Relaxed crystal structures

Tl2Cu2SiSe4 (Ibam), relaxed in HSE06:
{"group": "Ibam", "cell": {"a": 5.594, "b": 11.458, "c": 13.684}, "sites": [["Tl", "8j", 0.2477, 0.38, 0], ["Cu", "8g", 0, 0.2733, 0.25], ["Si", "4a", 0, 0, 0.25], ["Se", "16k", 0.2174, 0.1165, 0.1481]]}

Cs2Cu2SiTe4 (Ibam), relaxed in HSE06:
{"group": "Ibam", "cell": {"a": 6.187, "b": 12.632, "c": 15.395}, "sites": [["Cs", "8j", 0.2232, 0.3752, 0], ["Cu", "8g", 0, 0.2712, 0.25], ["Si", "4a", 0, 0, 0.25], ["Te", "16k", 0.2184, 0.123, 0.1553]]}

Cs3CuSi4 (Pmmn), relaxed in HSE06:
{"group": "Pmmn", "origin": 1, "cell": {"a": 7.228, "b": 13.177, "c": 5.811}, "sites": [["Cs", "2b", 0, 0.5, 0.4408], ["Cs", "4e", 0, 0.2654, 0.8491], ["Cu", "2a", 0, 0, 0.6987], ["Si", "4f", 0.1716, 0, 0.059], ["Si", "4e", 0, 0.0943, 0.3394]]}

Cs3CuSiTe4 (P212121), relaxed in HSE06:
{"group": "P2_12_12_1", "cell": {"a": 8.453, "b": 12.87, "c": 13.729}, "sites": [["Cs", "4a", 0.0891, 0.2533, 0.5158], ["Cs", "4a", 0.9063, 0.5707, 0.6223], ["Cs", "4a", 0.9176, 0.9328, 0.6049], ["Cu", "4a", 0.0578, 0.3728, 0.2178], ["Si", "4a", 0.0599, 0.1238, 0.2116], ["Te", "4a", 0.2881, 0.2312, 0.2735], ["Te", "4a", 0.9347, 0.2395, 0.0886], ["Te", "4a", 0.8686, 0.0634, 0.3419], ["Te", "4a", 0.8563, 0.4495, 0.3566]]}

Cs2TlCuSiTe4 (P212121), relaxed in HSE06:
{"group": "P2_12_12_1", "cell": {"a": 8.339, "b": 12.132, "c": 13.905}, "sites": [["Tl", "4a", 0.0776, 0.2554, 0.4637], ["Cs", "4a", 0.9106, 0.5541, 0.6188], ["Cs", "4a", 0.9008, 0.958, 0.6023], ["Cu", "4a", 0.0526, 0.38, 0.2113], ["Si", "4a", 0.0613, 0.1324, 0.2047], ["Te", "4a", 0.2956, 0.2401, 0.2718], ["Te", "4a", 0.9349, 0.2463, 0.0777], ["Te", "4a", 0.864, 0.0842, 0.3371], ["Te", "4a", 0.8472, 0.4443, 0.3525]]}

Rb3CuSiTe4 (P212121), relaxed in r2SCAN:
{"group": "P2_12_12_1", "cell": {"a": 8.168, "b": 12.128, "c": 13.314}, "sites": [["Rb", "4a", 0.0933, 0.2555, 0.5084], ["Rb", "4a", 0.8973, 0.5633, 0.6208], ["Rb", "4a", 0.9095, 0.942, 0.6118], ["Cu", "4a", 0.056, 0.3643, 0.2166], ["Si", "4a", 0.0634, 0.1342, 0.2104], ["Te", "4a", 0.312, 0.2394, 0.2744], ["Te", "4a", 0.9273, 0.2404, 0.0736], ["Te", "4a", 0.8663, 0.0667, 0.3457], ["Te", "4a", 0.8464, 0.444, 0.3549]]}

Cs2KCuSiTe4 (P212121), relaxed in r2SCAN:
{"group": "P2_12_12_1", "cell": {"a": 8.176, "b": 12.357, "c": 13.481}, "sites": [["K", "4a", 0.0987, 0.2529, 0.5085], ["Cs", "4a", 0.9075, 0.5621, 0.6232], ["Cs", "4a", 0.8992, 0.947, 0.6128], ["Cu", "4a", 0.0685, 0.3773, 0.2159], ["Si", "4a", 0.0685, 0.1328, 0.2122], ["Te", "4a", 0.3092, 0.2408, 0.2801], ["Te", "4a", 0.9447, 0.2476, 0.0812], ["Te", "4a", 0.8715, 0.0767, 0.3497], ["Te", "4a", 0.8613, 0.4442, 0.3558]]}

Cs3CuSiTe4 (P21/c), relaxed in r2SCAN:
{"group": "P2_1/n", "cell": {"a": 14.031, "b": 8.554, "c": 12.842, "beta": 88.57}, "sites": [["Cs", "4e", 0.2514, 0.1054, 0.271], ["Cs", "4e", 0.3434, 0.8791, 0.5661], ["Cs", "4e", 0.3772, 0.9394, 0.9082], ["Cu", "4e", 0.9556, 0.0026, 0.4181], ["Si", "4e", 0.9686, 0.0829, 0.1277], ["Te", "4e", 0.0288, 0.3334, 0.1954], ["Te", "4e", 0.8538, 0.9628, 0.2536], ["Te", "4e", 0.1014, 0.8896, 0.0563], ["Te", "4e", 0.1025, 0.8208, 0.4309]]}

Cs3CuSiPoTe3 (P212121), relaxed in HSE06:
{"group": "P2_12_12_1", "cell": {"a": 8.484, "b": 12.927, "c": 13.765}, "sites": [["Cs", "4a", 0.0895, 0.2537, 0.5156], ["Cs", "4a", 0.9068, 0.5656, 0.6239], ["Cs", "4a", 0.9171, 0.9382, 0.6087], ["Cu", "4a", 0.0626, 0.374, 0.2209], ["Si", "4a", 0.0597, 0.1231, 0.2114], ["Te", "4a", 0.2867, 0.2316, 0.2728], ["Po", "4a", 0.9296, 0.2403, 0.0827], ["Te", "4a", 0.8703, 0.0634, 0.3425], ["Te", "4a", 0.8563, 0.4489, 0.3557]]}

Cs2KCuSiTe4 (P212121), no spin, relaxed in HSE06:
{"group": "P2_12_12_1", "cell": {"a": 8.252, "b": 12.554, "c": 13.464}, "sites": [["K", "4a", 0.0935, 0.255, 0.5083], ["Cs", "4a", 0.907, 0.5666, 0.6225], ["Cs", "4a", 0.9032, 0.9408, 0.611], ["Cu", "4a", 0.0677, 0.3805, 0.2156], ["Si", "4a", 0.0675, 0.1304, 0.2138], ["Te", "4a", 0.3023, 0.2381, 0.2817], ["Te", "4a", 0.9447, 0.2455, 0.0846], ["Te", "4a", 0.8703, 0.0774, 0.3498], ["Te", "4a", 0.8584, 0.4486, 0.3557]]}

Cs6Cu2Si2PoTe7 (P21), relaxed in HSE06:
{"group": "P2_1", "cell": {"a": 8.469, "b": 12.9, "c": 13.749, "beta": 90.29}, "sites": [["Cs", "2a", 0.0893, 0.2535, 0.2653], ["Cs", "2a", 0.8988, 0.5664, 0.3732], ["Cs", "2a", 0.911, 0.9376, 0.3585], ["Cs", "2a", 0.5894, 0.2464, 0.2341], ["Cs", "2a", 0.4138, 0.9301, 0.1272], ["Cs", "2a", 0.4232, 0.5665, 0.1448], ["Cu", "2a", 0.0636, 0.374, 0.9704], ["Cu", "2a", 0.5571, 0.127, 0.5315], ["Si", "2a", 0.0589, 0.1228, 0.9611], ["Si", "2a", 0.561, 0.3757, 0.538], ["Po", "2a", 0.9306, 0.2406, 0.8313], ["Te", "2a", 0.2863, 0.231, 0.0235], ["Te", "2a", 0.8671, 0.064, 0.091], ["Te", "2a", 0.8556, 0.448, 0.1045], ["Te", "2a", 0.7888, 0.268, 0.4772], ["Te", "2a", 0.4341, 0.2605, 0.6598], ["Te", "2a", 0.3719, 0.437, 0.4066], ["Te", "2a", 0.3567, 0.0494, 0.3924]]}
